Relaxed structures from a DFT study of Cp adsorbed on Al/Ni-terminated NiAl(110) precovered with 3.7 I per nm²

They can include metastable forms and reference structures, such as a clean host or a free molecule. Learned potentials proposed many of the starting structures, and made any amorphous part.

A slab (Al56I6Ni56), relaxed in rev-vdW-DF2 with the first 56 atoms held:
118
Lattice="14.112 0 0 -4.704 11.6418 0 0 0 22.5" pbc="T T F"
Ni 0 0 6
Ni 7.056 0 6
Al 4.704 0.832 6
Al 11.76 0.832 6
Ni 2.352 1.663 6
Ni 9.408 1.663 6
Al 0 2.495 6
Al 7.056 2.495 6
Ni 4.704 3.326 6
Ni 11.76 3.326 6
Al 2.352 4.158 6
Al 9.408 4.158 6
Ni 0 4.989 6
Ni 7.056 4.989 6
Al -2.352 5.821 6
Al 4.704 5.821 6
Ni 2.352 6.652 6
Ni 9.408 6.652 6
Al 0 7.484 6
Al 7.056 7.484 6
Ni -2.352 8.316 6
Ni 4.704 8.316 6
Al 2.352 9.147 6
Al 9.408 9.147 6
Ni 0 9.979 6
Ni 7.056 9.979 6
Al -2.352 10.81 6
Al 4.704 10.81 6
Ni 3.528 0 8.037
Ni 10.584 0 8.037
Al 1.176 0.832 8.037
Al 8.232 0.832 8.037
Ni 5.88 1.663 8.037
Ni 12.936 1.663 8.037
Al 3.528 2.495 8.037
Al 10.584 2.495 8.037
Ni 1.176 3.326 8.037
Ni 8.232 3.326 8.037
Al -1.176 4.158 8.037
Al 5.88 4.158 8.037
Ni 3.528 4.989 8.037
Ni 10.584 4.989 8.037
Al 1.176 5.821 8.037
Al 8.232 5.821 8.037
Ni -1.176 6.652 8.037
Ni 5.88 6.652 8.037
Al 3.528 7.484 8.037
Al 10.584 7.484 8.037
Ni 1.176 8.316 8.037
Ni 8.232 8.316 8.037
Al -1.176 9.147 8.037
Al 5.88 9.147 8.037
Ni -3.528 9.979 8.037
Ni 3.528 9.979 8.037
Al 1.176 10.81 8.037
Al 8.232 10.81 8.037
Al 11.76 0.831 10.043
Ni 7.059 0.011 10.082
Al 4.704 0.831 10.066
Ni 2.35 1.652 10.082
Ni 9.41 1.679 10.052
Al -0.003 2.491 10.057
Al 7.06 2.504 10.052
Ni 4.704 3.326 10.088
Ni 11.75 3.331 10.056
Al 9.418 4.146 10.076
Al 2.348 4.151 10.055
Ni -0.01 4.984 10.076
Ni 7.059 4.999 10.079
Al 4.702 5.827 10.066
Al 11.756 5.815 10.054
Ni 2.352 6.652 10.078
Ni 9.408 6.652 10.074
Al 0.002 7.478 10.066
Al 7.06 7.489 10.054
Ni -2.355 8.306 10.079
Ni 4.715 8.321 10.076
Al 2.357 9.153 10.055
Al 9.398 9.158 10.076
Ni 0 9.979 10.088
Ni 7.067 9.974 10.056
Al -2.356 10.801 10.052
Al 4.707 10.814 10.057
Ni 9.406 11.626 10.052
Ni 10.618 0.026 11.993
Ni 12.903 1.636 11.993
Ni 5.912 1.669 12.033
Ni 1.165 3.33 12.038
Ni 8.248 3.305 12.034
Ni 3.504 4.991 12.037
Ni 10.603 4.968 12.037
Ni -1.185 6.612 12.039
Ni 5.889 6.692 12.039
Ni 1.201 8.313 12.037
Ni 8.214 8.336 12.037
Ni -3.544 9.999 12.034
Ni 3.539 9.974 12.038
Ni -1.207 11.636 12.033
Al 8.309 0.795 12.097
Al 1.1 0.868 12.096
Al 3.558 2.428 12.1
Al -1.16 4.071 12.115
Al 5.843 4.225 12.085
Al 8.278 5.764 12.088
Al 1.138 5.86 12.099
Al 3.566 7.444 12.1
Al 10.538 7.541 12.088
Al -1.138 9.08 12.085
Al 5.864 9.233 12.115
Al 1.146 10.876 12.099
Al 10.599 2.476 12.196
Al 8.217 10.829 12.196
I 6.87 2.741 14.29
I 2.521 3.969 14.301
I 11.575 6.081 14.296
I 7.241 7.226 14.296
I 2.179 9.339 14.302
I -2.168 10.566 14.29

A slab (Al56I6Ni56), relaxed in rev-vdW-DF2 with the first 56 atoms held:
118
Lattice="14.112 0 0 -4.704 11.6418 0 0 0 22.5" pbc="T T F"
Ni 0 0 6
Ni 7.056 0 6
Al 4.704 0.832 6
Al 11.76 0.832 6
Ni 2.352 1.663 6
Ni 9.408 1.663 6
Al 0 2.495 6
Al 7.056 2.495 6
Ni 4.704 3.326 6
Ni 11.76 3.326 6
Al 2.352 4.158 6
Al 9.408 4.158 6
Ni 0 4.989 6
Ni 7.056 4.989 6
Al -2.352 5.821 6
Al 4.704 5.821 6
Ni 2.352 6.652 6
Ni 9.408 6.652 6
Al 0 7.484 6
Al 7.056 7.484 6
Ni -2.352 8.316 6
Ni 4.704 8.316 6
Al 2.352 9.147 6
Al 9.408 9.147 6
Ni 0 9.979 6
Ni 7.056 9.979 6
Al -2.352 10.81 6
Al 4.704 10.81 6
Ni 3.528 0 8.037
Ni 10.584 0 8.037
Al 1.176 0.832 8.037
Al 8.232 0.832 8.037
Ni 5.88 1.663 8.037
Ni 12.936 1.663 8.037
Al 3.528 2.495 8.037
Al 10.584 2.495 8.037
Ni 1.176 3.326 8.037
Ni 8.232 3.326 8.037
Al -1.176 4.158 8.037
Al 5.88 4.158 8.037
Ni 3.528 4.989 8.037
Ni 10.584 4.989 8.037
Al 1.176 5.821 8.037
Al 8.232 5.821 8.037
Ni -1.176 6.652 8.037
Ni 5.88 6.652 8.037
Al 3.528 7.484 8.037
Al 10.584 7.484 8.037
Ni 1.176 8.316 8.037
Ni 8.232 8.316 8.037
Al -1.176 9.147 8.037
Al 5.88 9.147 8.037
Ni -3.528 9.979 8.037
Ni 3.528 9.979 8.037
Al 1.176 10.81 8.037
Al 8.232 10.81 8.037
Al 2.352 4.158 10.043
Ni 0.01 0.006 10.075
Al 4.694 0.843 10.076
Al 11.764 0.839 10.054
Ni 2.362 1.658 10.056
Ni 9.408 1.664 10.088
Al 0.002 2.499 10.057
Al 7.052 2.485 10.051
Ni 4.702 3.311 10.052
Ni 11.762 3.338 10.082
Al 9.408 4.158 10.066
Ni 0.001 5.005 10.052
Ni 7.054 4.979 10.082
Al -2.348 5.831 10.051
Al 4.701 5.818 10.057
Ni 2.341 6.657 10.056
Ni 9.408 6.652 10.088
Al 0.01 7.473 10.076
Al 7.051 7.478 10.055
Ni -2.349 8.326 10.079
Ni 4.693 8.311 10.076
Al 2.348 9.142 10.054
Al 9.406 9.153 10.066
Ni 0 9.979 10.074
Ni 7.056 9.979 10.078
Al -2.348 10.816 10.054
Al 4.706 10.805 10.066
Ni 2.349 11.632 10.079
Ni 3.509 0.022 12.036
Ni 5.864 1.684 12.033
Ni 12.947 1.659 12.037
Ni 8.201 3.321 12.031
Ni 1.209 3.353 11.993
Ni 3.494 4.964 11.993
Ni 10.615 4.996 12.032
Ni -1.16 6.632 12.033
Ni 5.868 6.657 12.037
Ni 1.194 8.295 12.036
Ni 8.207 8.319 12.036
Ni 3.518 9.94 12.038
Ni -3.519 10.019 12.038
Ni 5.904 11.64 12.036
Al 8.269 0.765 12.085
Al 1.16 0.919 12.115
Al 10.554 2.561 12.1
Al -1.1 4.121 12.097
Al 5.803 4.195 12.096
Al 8.261 5.756 12.1
Al 3.543 7.398 12.115
Al 10.546 7.551 12.085
Al -1.131 9.091 12.088
Al 5.842 9.187 12.099
Al 8.269 10.772 12.099
Al 1.13 10.867 12.089
Al 3.512 2.514 12.196
Al 1.191 5.802 12.196
I 11.592 1.02 14.301
I 7.239 2.253 14.289
I 11.577 6.063 14.29
I 7.223 7.297 14.301
I 2.17 9.406 14.295
I -2.171 10.553 14.295

A slab (Al56I6Ni56), relaxed in rev-vdW-DF2 with the first 56 atoms held:
118
Lattice="14.112 0 0 -4.704 11.6418 0 0 0 22.5" pbc="T T F"
Ni 0 0 6
Ni 7.056 0 6
Al 4.704 0.832 6
Al 11.76 0.832 6
Ni 2.352 1.663 6
Ni 9.408 1.663 6
Al 0 2.495 6
Al 7.056 2.495 6
Ni 4.704 3.326 6
Ni 11.76 3.326 6
Al 2.352 4.158 6
Al 9.408 4.158 6
Ni 0 4.989 6
Ni 7.056 4.989 6
Al -2.352 5.821 6
Al 4.704 5.821 6
Ni 2.352 6.652 6
Ni 9.408 6.652 6
Al 0 7.484 6
Al 7.056 7.484 6
Ni -2.352 8.316 6
Ni 4.704 8.316 6
Al 2.352 9.147 6
Al 9.408 9.147 6
Ni 0 9.979 6
Ni 7.056 9.979 6
Al -2.352 10.81 6
Al 4.704 10.81 6
Ni 3.528 0 8.037
Ni 10.584 0 8.037
Al 1.176 0.832 8.037
Al 8.232 0.832 8.037
Ni 5.88 1.663 8.037
Ni 12.936 1.663 8.037
Al 3.528 2.495 8.037
Al 10.584 2.495 8.037
Ni 1.176 3.326 8.037
Ni 8.232 3.326 8.037
Al -1.176 4.158 8.037
Al 5.88 4.158 8.037
Ni 3.528 4.989 8.037
Ni 10.584 4.989 8.037
Al 1.176 5.821 8.037
Al 8.232 5.821 8.037
Ni -1.176 6.652 8.037
Ni 5.88 6.652 8.037
Al 3.528 7.484 8.037
Al 10.584 7.484 8.037
Ni 1.176 8.316 8.037
Ni 8.232 8.316 8.037
Al -1.176 9.147 8.037
Al 5.88 9.147 8.037
Ni -3.528 9.979 8.037
Ni 3.528 9.979 8.037
Al 1.176 10.81 8.037
Al 8.232 10.81 8.037
Al -0.001 7.485 10.043
Ni 0.002 0.011 10.08
Al 4.699 0.827 10.054
Al 11.757 0.839 10.066
Ni 2.351 1.665 10.075
Ni 9.407 1.665 10.077
Al 0.003 2.501 10.053
Al 7.057 2.49 10.066
Ni 4.7 3.317 10.08
Ni 11.77 3.333 10.075
Al 2.341 4.17 10.076
Al 9.412 4.166 10.054
Ni 0.009 4.985 10.056
Ni 7.055 4.992 10.089
Al -2.35 5.826 10.057
Al 4.699 5.812 10.051
Ni 2.35 6.638 10.052
Ni 9.409 6.665 10.082
Al 7.055 7.486 10.066
Ni -2.352 8.332 10.052
Ni 4.7 8.306 10.082
Al 2.348 9.145 10.057
Al 9.411 9.158 10.052
Ni -0.012 9.985 10.055
Ni 7.056 9.98 10.088
Al -2.343 10.8 10.076
Al 4.699 10.805 10.055
Ni 2.34 11.638 10.075
Ni 10.558 0.005 12.036
Ni 5.87 1.626 12.039
Ni 12.944 1.705 12.038
Ni 1.156 3.349 12.036
Ni 8.255 3.326 12.036
Ni 3.51 5.012 12.033
Ni 10.594 4.987 12.037
Ni 5.848 6.649 12.031
Ni -1.144 6.681 11.993
Ni 1.14 8.291 11.992
Ni 8.262 8.324 12.033
Ni -3.513 9.96 12.033
Ni 3.515 9.985 12.036
Ni -1.16 11.622 12.037
Al 1.22 0.777 12.088
Al 8.193 0.873 12.099
Al 10.62 2.458 12.099
Al 3.481 2.553 12.089
Al 5.916 4.093 12.085
Al -1.193 4.247 12.115
Al 8.201 5.889 12.1
Al 10.659 7.449 12.097
Al 3.45 7.523 12.096
Al 5.909 9.083 12.1
Al 1.189 10.726 12.114
Al 8.193 10.879 12.086
Al 1.159 5.842 12.195
Al -1.162 9.13 12.196
I 4.52 1.093 14.296
I 0.179 2.239 14.295
I 9.24 4.348 14.301
I 4.885 5.584 14.289
I 9.226 9.391 14.29
I 4.868 10.623 14.301

A slab (Al56I6Ni56), relaxed in rev-vdW-DF2 with the first 56 atoms held:
118
Lattice="14.112 0 0 -4.704 11.6418 0 0 0 22.5" pbc="T T F"
Ni 0 0 6
Ni 7.056 0 6
Al 4.704 0.832 6
Al 11.76 0.832 6
Ni 2.352 1.663 6
Ni 9.408 1.663 6
Al 0 2.495 6
Al 7.056 2.495 6
Ni 4.704 3.326 6
Ni 11.76 3.326 6
Al 2.352 4.158 6
Al 9.408 4.158 6
Ni 0 4.989 6
Ni 7.056 4.989 6
Al -2.352 5.821 6
Al 4.704 5.821 6
Ni 2.352 6.652 6
Ni 9.408 6.652 6
Al 0 7.484 6
Al 7.056 7.484 6
Ni -2.352 8.316 6
Ni 4.704 8.316 6
Al 2.352 9.147 6
Al 9.408 9.147 6
Ni 0 9.979 6
Ni 7.056 9.979 6
Al -2.352 10.81 6
Al 4.704 10.81 6
Ni 3.528 0 8.037
Ni 10.584 0 8.037
Al 1.176 0.832 8.037
Al 8.232 0.832 8.037
Ni 5.88 1.663 8.037
Ni 12.936 1.663 8.037
Al 3.528 2.495 8.037
Al 10.584 2.495 8.037
Ni 1.176 3.326 8.037
Ni 8.232 3.326 8.037
Al -1.176 4.158 8.037
Al 5.88 4.158 8.037
Ni 3.528 4.989 8.037
Ni 10.584 4.989 8.037
Al 1.176 5.821 8.037
Al 8.232 5.821 8.037
Ni -1.176 6.652 8.037
Ni 5.88 6.652 8.037
Al 3.528 7.484 8.037
Al 10.584 7.484 8.037
Ni 1.176 8.316 8.037
Ni 8.232 8.316 8.037
Al -1.176 9.147 8.037
Al 5.88 9.147 8.037
Ni -3.528 9.979 8.037
Ni 3.528 9.979 8.037
Al 1.176 10.81 8.037
Al 8.232 10.81 8.037
Al 2.352 9.148 10.043
Ni 7.04 0.004 10.053
Ni 14.108 0.006 10.081
Al 4.708 0.819 10.077
Al 11.748 0.828 10.051
Ni 2.35 1.672 10.085
Ni 9.393 1.66 10.081
Al -0.002 2.5 10.064
Al 7.047 2.49 10.051
Ni 4.704 3.327 10.074
Ni 11.759 3.327 10.093
Al 2.36 4.164 10.051
Al 9.409 4.153 10.064
Ni 0.014 4.994 10.08
Ni 7.057 4.981 10.085
Al -2.34 5.825 10.051
Al 4.699 5.834 10.077
Ni 2.367 6.649 10.053
Ni 9.412 6.647 10.081
Al 0.005 7.489 10.056
Al 7.058 7.478 10.058
Ni -2.345 8.327 10.071
Ni 4.708 8.302 10.056
Al 9.408 9.148 10.069
Ni -0.004 9.994 10.056
Ni 7.048 9.969 10.071
Al -2.355 10.818 10.058
Al 4.699 10.806 10.056
Ni 5.892 1.642 12.034
Ni 12.919 1.649 12.027
Ni 8.218 3.288 12.031
Ni 1.188 3.366 12.031
Ni 3.514 5.012 12.034
Ni 10.6 5.004 12.026
Ni -1.171 6.668 12.034
Ni 5.871 6.676 12.038
Ni 1.21 8.343 11.994
Ni 8.208 8.317 12.047
Ni -3.505 9.979 12.047
Ni 3.493 9.953 11.994
Ni -1.167 11.62 12.038
Ni 5.875 11.628 12.035
Al 8.24 0.743 12.103
Al 1.13 0.895 12.096
Al 3.571 2.44 12.09
Al 10.534 2.538 12.103
Al -1.128 4.117 12.101
Al 5.835 4.214 12.09
Al 8.277 5.758 12.096
Al 1.167 5.911 12.103
Al 10.565 7.54 12.085
Al -1.105 9.109 12.108
Al 5.809 9.187 12.109
Al 8.251 10.756 12.085
Al 3.516 7.505 12.195
Al 1.187 10.791 12.195
I 11.693 0.996 14.299
I 6.892 2.743 14.293
I 2.514 3.913 14.292
I 11.818 5.67 14.298
I 7.234 7.221 14.301
I -2.53 11.073 14.301

A slab (Al56C5H5I6Ni56), relaxed in rev-vdW-DF2 with the first 56 atoms held:
128
Lattice="14.112 0 0 -4.704 11.6418 0 0 0 22.5" pbc="T T F"
Ni 0 0 6
Ni 7.056 0 6
Al 4.704 0.832 6
Al 11.76 0.832 6
Ni 2.352 1.663 6
Ni 9.408 1.663 6
Al 0 2.495 6
Al 7.056 2.495 6
Ni 4.704 3.326 6
Ni 11.76 3.326 6
Al 2.352 4.158 6
Al 9.408 4.158 6
Ni 0 4.989 6
Ni 7.056 4.989 6
Al -2.352 5.821 6
Al 4.704 5.821 6
Ni 2.352 6.652 6
Ni 9.408 6.652 6
Al 0 7.484 6
Al 7.056 7.484 6
Ni -2.352 8.316 6
Ni 4.704 8.316 6
Al 2.352 9.147 6
Al 9.408 9.147 6
Ni 0 9.979 6
Ni 7.056 9.979 6
Al -2.352 10.81 6
Al 4.704 10.81 6
Ni 3.528 0 8.037
Ni 10.584 0 8.037
Al 1.176 0.832 8.037
Al 8.232 0.832 8.037
Ni 5.88 1.663 8.037
Ni 12.936 1.663 8.037
Al 3.528 2.495 8.037
Al 10.584 2.495 8.037
Ni 1.176 3.326 8.037
Ni 8.232 3.326 8.037
Al -1.176 4.158 8.037
Al 5.88 4.158 8.037
Ni 3.528 4.989 8.037
Ni 10.584 4.989 8.037
Al 1.176 5.821 8.037
Al 8.232 5.821 8.037
Ni -1.176 6.652 8.037
Ni 5.88 6.652 8.037
Al 3.528 7.484 8.037
Al 10.584 7.484 8.037
Ni 1.176 8.316 8.037
Ni 8.232 8.316 8.037
Al -1.176 9.147 8.037
Al 5.88 9.147 8.037
Ni -3.528 9.979 8.037
Ni 3.528 9.979 8.037
Al 1.176 10.81 8.037
Al 8.232 10.81 8.037
Ni 7.053 0.018 10.046
Al 11.746 0.837 10.049
Al 7.05 2.508 10.044
Al 2.344 4.172 10.046
Al 11.75 5.824 10.034
Al 7.053 7.486 10.044
Al 2.355 9.163 10.038
Ni 7.036 9.974 10.046
Al 4.692 0.84 10.067
Ni 2.346 1.662 10.078
Ni 9.4 1.675 10.072
Al -0.006 2.494 10.06
Ni 11.746 3.327 10.078
Ni 4.712 3.354 10.055
Al 9.398 4.161 10.06
Ni -0.01 4.993 10.07
Ni 7.047 4.998 10.084
Al 4.703 5.838 10.062
Ni 9.394 6.649 10.058
Ni 2.357 6.668 10.078
Al -0.004 7.496 10.067
Ni -2.334 8.339 10.113
Ni 4.707 8.328 10.067
Al 9.408 9.156 10.068
Ni -0.025 9.979 10.119
Al -2.355 10.813 10.149
Al 4.696 10.822 10.06
Ni 9.405 11.64 10.084
Ni 10.565 0.02 12.045
Ni 5.899 1.706 12.029
Ni 12.919 1.662 12.031
Al 3.558 2.524 12.036
Ni 1.17 3.333 12.025
Ni 8.209 3.32 12.041
Ni 3.52 5.011 12.033
Ni 10.573 5.004 12.027
Ni -1.204 6.619 12.001
Ni 5.889 6.693 12.044
Al 10.531 7.522 12.035
Ni 1.222 8.338 12.006
Ni 8.184 8.318 12.031
Ni 3.511 10 12.039
Al 8.185 10.779 12.05
Al 1.164 10.884 12.046
Al 8.245 0.801 12.086
Al 1.15 0.864 12.099
Al 10.531 2.553 12.1
Al -1.154 4.11 12.08
Al 5.835 4.237 12.103
Al 8.263 5.776 12.1
Al 1.132 5.884 12.076
Al 3.573 7.458 12.096
Al 5.833 9.211 12.091
Ni 3.555 0.121 12.181
Al -1.135 9.092 12.186
Ni -3.653 9.996 12.182
C 2.53 0.218 14.1
C -3.389 11.01 14.096
C -2.963 9.643 14.181
C -1.498 9.601 14.225
C -1.037 10.991 14.185
I 11.686 0.978 14.321
I 6.926 2.651 14.321
I 2.223 4.324 14.304
I -2.279 5.757 14.297
I 7.195 7.333 14.323
I 2.37 9.038 14.311
H 2.525 1.226 14.521
H -4.335 11.358 14.518
H 10.522 8.852 14.594
H -0.079 11.309 14.595
H -0.969 8.844 14.811

A slab (Al56C5H5I6Ni56), relaxed in rev-vdW-DF2 with the first 56 atoms held:
128
Lattice="14.112 0 0 -4.704 11.6418 0 0 0 22.5" pbc="T T F"
Ni 0 0 6
Ni 7.056 0 6
Al 4.704 0.832 6
Al 11.76 0.832 6
Ni 2.352 1.663 6
Ni 9.408 1.663 6
Al 0 2.495 6
Al 7.056 2.495 6
Ni 4.704 3.326 6
Ni 11.76 3.326 6
Al 2.352 4.158 6
Al 9.408 4.158 6
Ni 0 4.989 6
Ni 7.056 4.989 6
Al -2.352 5.821 6
Al 4.704 5.821 6
Ni 2.352 6.652 6
Ni 9.408 6.652 6
Al 0 7.484 6
Al 7.056 7.484 6
Ni -2.352 8.316 6
Ni 4.704 8.316 6
Al 2.352 9.147 6
Al 9.408 9.147 6
Ni 0 9.979 6
Ni 7.056 9.979 6
Al -2.352 10.81 6
Al 4.704 10.81 6
Ni 3.528 0 8.037
Ni 10.584 0 8.037
Al 1.176 0.832 8.037
Al 8.232 0.832 8.037
Ni 5.88 1.663 8.037
Ni 12.936 1.663 8.037
Al 3.528 2.495 8.037
Al 10.584 2.495 8.037
Ni 1.176 3.326 8.037
Ni 8.232 3.326 8.037
Al -1.176 4.158 8.037
Al 5.88 4.158 8.037
Ni 3.528 4.989 8.037
Ni 10.584 4.989 8.037
Al 1.176 5.821 8.037
Al 8.232 5.821 8.037
Ni -1.176 6.652 8.037
Ni 5.88 6.652 8.037
Al 3.528 7.484 8.037
Al 10.584 7.484 8.037
Ni 1.176 8.316 8.037
Ni 8.232 8.316 8.037
Al -1.176 9.147 8.037
Al 5.88 9.147 8.037
Ni -3.528 9.979 8.037
Ni 3.528 9.979 8.037
Al 1.176 10.81 8.037
Al 8.232 10.81 8.037
Al 0.014 2.502 10.03
Al 7.059 2.492 10.037
Ni 4.72 3.332 10.033
Al 11.749 5.84 10.036
Ni 2.355 6.67 10.046
Al 7.044 7.468 10.039
Al 2.343 9.151 10.027
Ni 7.057 0.003 10.056
Al 11.754 0.824 10.069
Al 4.696 0.85 10.072
Ni 2.371 1.666 10.088
Ni 9.402 1.653 10.067
Ni 11.762 3.329 10.063
Al 9.405 4.137 10.059
Al 2.351 4.168 10.053
Ni 0.005 5.004 10.074
Ni 7.046 4.981 10.077
Al 4.706 5.829 10.053
Ni 9.39 6.639 10.079
Al 0.009 7.487 10.077
Ni -2.329 8.339 10.123
Ni 4.687 8.316 10.064
Al 9.406 9.152 10.07
Ni -0.022 9.982 10.107
Ni 7.05 9.965 10.096
Al -2.347 10.809 10.136
Al 4.713 10.808 10.059
Ni 9.405 11.63 10.103
Ni 5.899 1.716 12.02
Ni 12.966 1.683 11.982
Ni 1.196 3.343 12.018
Ni 8.195 3.304 12.028
Al -1.174 4.172 12.034
Ni 3.512 5.01 11.988
Ni 10.587 4.955 12.01
Ni -1.158 6.616 12.01
Ni 5.875 6.682 12.048
Al 10.533 7.522 12.047
Ni 1.226 8.327 12.006
Ni 8.174 8.288 12.001
Ni 3.504 9.961 11.991
Al 1.155 10.878 12.046
Ni 10.559 0.026 12.072
Al 1.2 0.824 12.065
Al 8.259 0.782 12.089
Al 10.567 2.504 12.092
Al 3.552 2.597 12.122
Al 5.812 4.216 12.1
Al 8.259 5.73 12.098
Al 1.207 5.842 12.149
Al 3.553 7.419 12.127
Al 5.823 9.171 12.086
Al 8.175 10.797 12.133
Ni 3.578 0.153 12.167
Al -1.13 9.101 12.175
Ni -3.668 9.989 12.167
C 2.515 0.259 14.062
C -3.407 11.046 14.063
C -1.511 9.639 14.198
C -2.978 9.682 14.154
C -1.051 11.032 14.155
I 7.204 2.265 14.313
I -0.25 2.736 14.294
I 11.548 6.059 14.259
I 7.379 7.149 14.309
I 2.311 9.32 14.286
H 2.508 1.259 14.5
H -4.348 11.384 14.501
H 10.506 8.903 14.585
I 6.563 11.102 14.552
H -0.104 11.355 14.586
H -0.987 8.895 14.805
